Relaxed structures: Fm-3m MnO(100) on F-43m CdS(110)

4 cells of MnO(100) on 3 of CdS(110), with [01-1] along [001]; the film is strained by −1.0% and −4.8% in the plane and +3.2% along its normal. The learned potential PET-MAD placed the film on the substrate, for up to three pairs of terminations. DFT then relaxed up to 6 Å on each side of the interface, with the rest of the substrate held and the rest of the film rigid, and the same atoms of each slab alone.

The interface (33 Cd, 72 Mn, 72 O and 33 S atoms), relaxed in r2SCAN+rVV10:
210
Lattice="0 5.862 0 -12.4352 0 0 0 0 56" pbc="T T F"
S -10.355 1.59 7.082
S -6.21 1.59 7.082
S -2.065 1.59 7.082
Cd -12.429 0.443 7.731
Cd -8.283 0.443 7.731
Cd -4.138 0.443 7.731
Cd -10.358 2.965 9.179
Cd -6.213 2.965 9.179
Cd -2.067 2.965 9.179
S -12.43 4.418 9.348
S -8.285 4.418 9.348
S -4.14 4.418 9.348
S -10.359 1.511 11.32
S -6.214 1.511 11.32
S -2.069 1.511 11.32
Cd -12.432 0.048 11.414
Cd -8.287 0.048 11.414
Cd -4.142 0.048 11.414
Cd -10.363 2.931 13.424
Cd -6.218 2.931 13.424
Cd -2.072 2.931 13.424
S -8.29 4.396 13.424
S -4.145 4.396 13.424
S 0 4.396 13.424
Cd -8.29 0 15.497
Cd -4.145 0 15.497
Cd 0 0 15.497
S -10.363 1.466 15.497
S -6.218 1.466 15.497
S -2.072 1.466 15.497
Cd -10.363 2.931 17.569
Cd -6.218 2.931 17.569
Cd -2.072 2.931 17.569
S -8.29 4.396 17.569
S -4.145 4.396 17.569
S 0 4.396 17.569
Cd -8.29 0 19.642
Cd -4.145 0 19.642
Cd 0 0 19.642
S -10.363 1.466 19.642
S -6.218 1.466 19.642
S -2.072 1.466 19.642
Cd -10.363 2.931 21.714
Cd -6.218 2.931 21.714
Cd -2.072 2.931 21.714
S -8.29 4.396 21.714
S -4.145 4.396 21.714
S 0 4.396 21.714
Cd -12.422 0.017 23.802
Cd -8.301 0 23.798
Cd -4.176 0.019 23.799
S -10.361 1.504 23.823
S -6.24 1.502 23.82
S -2.081 1.472 23.778
Cd -2.091 3.014 25.786
Cd -10.441 2.949 25.941
Cd -6.176 2.954 25.932
S -8.31 4.382 25.894
S -4.157 4.481 25.932
S -0.024 4.481 25.938
Cd -8.314 0.288 27.666
Cd -4.06 0.156 27.948
S -2.101 1.711 27.915
Cd -0.143 0.162 27.953
S -10.437 1.536 28.028
S -6.194 1.541 28.018
O -3.731 0.073 30.307
O -0.527 0.082 30.333
Mn -2.131 1.64 30.453
Mn -11.392 1.664 30.533
Mn -5.306 1.66 30.521
Mn -8.352 1.657 30.742
O -3.714 3.053 30.743
O -0.55 3.06 30.746
Mn -2.132 4.511 30.658
O -9.883 0.144 30.825
O -6.817 0.144 30.815
O -6.822 3.116 30.845
Mn -11.43 4.543 30.761
Mn -5.268 4.541 30.756
Mn -8.35 4.577 30.822
O -9.88 3.119 30.85
O -2.135 4.521 32.846
O -2.133 1.516 32.897
Mn -3.675 2.993 32.907
Mn -0.592 2.995 32.91
Mn -9.918 0.117 32.976
Mn -6.781 0.116 32.972
Mn -3.682 0.103 32.981
Mn -0.584 0.103 32.967
O -11.484 1.541 32.986
O -5.217 1.539 32.985
O -8.35 1.565 33.021
Mn -9.919 3.022 33.008
Mn -6.78 3.02 33.004
O -11.5 4.506 32.963
O -8.349 4.503 33.029
O -5.201 4.506 32.958
O -3.671 0.023 35.224
O -0.596 0.024 35.223
Mn -11.468 1.493 35.234
Mn -8.35 1.49 35.248
Mn -5.234 1.494 35.234
Mn -2.133 1.497 35.232
O -3.675 2.96 35.225
O -0.591 2.96 35.225
Mn -11.465 4.423 35.237
Mn -8.35 4.433 35.242
Mn -5.238 4.421 35.237
Mn -2.132 4.412 35.24
O -9.917 0.027 35.262
O -6.784 0.026 35.262
O -9.915 2.961 35.253
O -6.787 2.961 35.252
O -11.46 1.427 37.507
O -8.351 1.427 37.507
O -5.242 1.427 37.507
O -2.133 1.427 37.507
Mn -9.905 2.893 37.507
Mn -6.796 2.893 37.507
Mn -3.688 2.893 37.507
Mn -0.579 2.893 37.507
O -11.46 4.358 37.507
O -8.351 4.358 37.507
O -5.242 4.358 37.507
O -2.133 4.358 37.507
Mn -9.905 5.824 37.507
Mn -6.796 5.824 37.507
Mn -3.688 5.824 37.507
Mn -0.579 5.824 37.507
Mn -11.46 1.367 39.776
Mn -8.351 1.367 39.776
Mn -5.242 1.367 39.776
Mn -2.133 1.367 39.776
O -9.905 2.833 39.776
O -6.796 2.833 39.776
O -3.688 2.833 39.776
O -0.579 2.833 39.776
Mn -11.46 4.298 39.776
Mn -8.351 4.298 39.776
Mn -5.242 4.298 39.776
Mn -2.133 4.298 39.776
O -9.905 5.764 39.776
O -6.796 5.764 39.776
O -3.688 5.764 39.776
O -0.579 5.764 39.776
O -11.46 1.308 42.045
O -8.351 1.308 42.045
O -5.242 1.308 42.045
O -2.133 1.308 42.045
Mn -9.905 2.773 42.045
Mn -6.796 2.773 42.045
Mn -3.688 2.773 42.045
Mn -0.579 2.773 42.045
O -11.46 4.239 42.045
O -8.351 4.239 42.045
O -5.242 4.239 42.045
O -2.133 4.239 42.045
Mn -9.905 5.704 42.045
Mn -6.796 5.704 42.045
Mn -3.688 5.704 42.045
Mn -0.579 5.704 42.045
Mn -11.46 1.248 44.314
Mn -8.351 1.248 44.314
Mn -5.242 1.248 44.314
Mn -2.133 1.248 44.314
O -9.905 2.713 44.314
O -6.796 2.713 44.314
O -3.688 2.713 44.314
O -0.579 2.713 44.314
Mn -11.46 4.179 44.314
Mn -8.351 4.179 44.314
Mn -5.242 4.179 44.314
Mn -2.133 4.179 44.314
O -9.905 5.644 44.314
O -6.796 5.644 44.314
O -3.688 5.644 44.314
O -0.579 5.644 44.314
O -11.46 1.188 46.583
O -8.351 1.188 46.583
O -5.242 1.188 46.583
O -2.133 1.188 46.583
Mn -9.905 2.654 46.583
Mn -6.796 2.654 46.583
Mn -3.688 2.654 46.583
Mn -0.579 2.654 46.583
O -11.46 4.119 46.583
O -8.351 4.119 46.583
O -5.242 4.119 46.583
O -2.133 4.119 46.583
Mn -9.905 5.585 46.583
Mn -6.796 5.585 46.583
Mn -3.688 5.585 46.583
Mn -0.579 5.585 46.583
Mn -11.46 1.128 48.852
Mn -8.351 1.128 48.852
Mn -5.242 1.128 48.852
Mn -2.133 1.128 48.852
O -9.905 2.594 48.852
O -6.796 2.594 48.852
O -3.688 2.594 48.852
O -0.579 2.594 48.852
Mn -11.46 4.059 48.852
Mn -8.351 4.059 48.852
Mn -5.242 4.059 48.852
Mn -2.133 4.059 48.852
O -9.905 5.525 48.852
O -6.796 5.525 48.852
O -3.688 5.525 48.852
O -0.579 5.525 48.852

The strained slab of Fm-3m MnO(100) alone (72 Mn and 72 O atoms), relaxed in r2SCAN+rVV10:
144
Lattice="0 5.862 0 -12.4352 0 0 0 0 32" pbc="T T F"
O -9.906 0.149 6.94
O -6.797 0.149 6.94
O -3.688 0.149 6.94
O -0.58 0.149 6.94
Mn -11.461 1.625 6.945
Mn -8.352 1.625 6.945
Mn -5.243 1.625 6.945
Mn -2.134 1.625 6.945
O -9.906 3.08 6.94
O -6.797 3.08 6.94
O -3.688 3.08 6.94
O -0.58 3.08 6.94
Mn -11.461 4.556 6.945
Mn -8.352 4.556 6.945
Mn -5.243 4.556 6.945
Mn -2.134 4.556 6.945
Mn -9.906 0.095 9.174
Mn -6.797 0.095 9.174
Mn -3.688 0.095 9.174
Mn -0.58 0.095 9.174
O -11.461 1.561 9.179
O -8.352 1.561 9.179
O -5.243 1.561 9.179
O -2.134 1.561 9.179
Mn -9.906 3.026 9.174
Mn -6.797 3.026 9.174
Mn -3.688 3.026 9.174
Mn -0.58 3.026 9.174
O -11.461 4.492 9.179
O -8.352 4.492 9.179
O -5.243 4.492 9.179
O -2.134 4.492 9.179
O -9.906 0.034 11.458
O -6.797 0.034 11.458
O -3.688 0.034 11.458
O -0.58 0.034 11.458
Mn -11.461 1.5 11.457
Mn -8.352 1.5 11.457
Mn -5.243 1.5 11.457
Mn -2.134 1.5 11.457
O -9.906 2.965 11.458
O -6.797 2.965 11.458
O -3.688 2.965 11.458
O -0.58 2.965 11.458
Mn -11.461 4.431 11.457
Mn -8.352 4.431 11.457
Mn -5.243 4.431 11.457
Mn -2.134 4.431 11.457
O -11.46 1.439 13.731
O -8.351 1.439 13.731
O -5.243 1.439 13.731
O -2.134 1.439 13.731
Mn -9.906 2.905 13.731
Mn -6.797 2.905 13.731
Mn -3.688 2.905 13.731
Mn -0.58 2.905 13.731
O -11.46 4.37 13.731
O -8.351 4.37 13.731
O -5.243 4.37 13.731
O -2.134 4.37 13.731
Mn -9.906 5.836 13.731
Mn -6.797 5.836 13.731
Mn -3.688 5.836 13.731
Mn -0.58 5.836 13.731
Mn -11.46 1.379 16
Mn -8.351 1.379 16
Mn -5.243 1.379 16
Mn -2.134 1.379 16
O -9.906 2.845 16
O -6.797 2.845 16
O -3.688 2.845 16
O -0.58 2.845 16
Mn -11.46 4.31 16
Mn -8.351 4.31 16
Mn -5.243 4.31 16
Mn -2.134 4.31 16
O -9.906 5.776 16
O -6.797 5.776 16
O -3.688 5.776 16
O -0.58 5.776 16
O -11.46 1.319 18.269
O -8.351 1.319 18.269
O -5.243 1.319 18.269
O -2.134 1.319 18.269
Mn -9.906 2.785 18.269
Mn -6.797 2.785 18.269
Mn -3.688 2.785 18.269
Mn -0.58 2.785 18.269
O -11.46 4.25 18.269
O -8.351 4.25 18.269
O -5.243 4.25 18.269
O -2.134 4.25 18.269
Mn -9.906 5.716 18.269
Mn -6.797 5.716 18.269
Mn -3.688 5.716 18.269
Mn -0.58 5.716 18.269
Mn -11.46 1.26 20.538
Mn -8.351 1.26 20.538
Mn -5.243 1.26 20.538
Mn -2.134 1.26 20.538
O -9.906 2.725 20.538
O -6.797 2.725 20.538
O -3.688 2.725 20.538
O -0.58 2.725 20.538
Mn -11.46 4.191 20.538
Mn -8.351 4.191 20.538
Mn -5.243 4.191 20.538
Mn -2.134 4.191 20.538
O -9.906 5.656 20.538
O -6.797 5.656 20.538
O -3.688 5.656 20.538
O -0.58 5.656 20.538
O -11.46 1.2 22.807
O -8.351 1.2 22.807
O -5.243 1.2 22.807
O -2.134 1.2 22.807
Mn -9.906 2.665 22.807
Mn -6.797 2.665 22.807
Mn -3.688 2.665 22.807
Mn -0.58 2.665 22.807
O -11.46 4.131 22.807
O -8.351 4.131 22.807
O -5.243 4.131 22.807
O -2.134 4.131 22.807
Mn -9.906 5.596 22.807
Mn -6.797 5.596 22.807
Mn -3.688 5.596 22.807
Mn -0.58 5.596 22.807
Mn -11.46 1.14 25.076
Mn -8.351 1.14 25.076
Mn -5.243 1.14 25.076
Mn -2.134 1.14 25.076
O -9.906 2.606 25.076
O -6.797 2.606 25.076
O -3.688 2.606 25.076
O -0.58 2.606 25.076
Mn -11.46 4.071 25.076
Mn -8.351 4.071 25.076
Mn -5.243 4.071 25.076
Mn -2.134 4.071 25.076
O -9.906 5.537 25.076
O -6.797 5.537 25.076
O -3.688 5.537 25.076
O -0.58 5.537 25.076
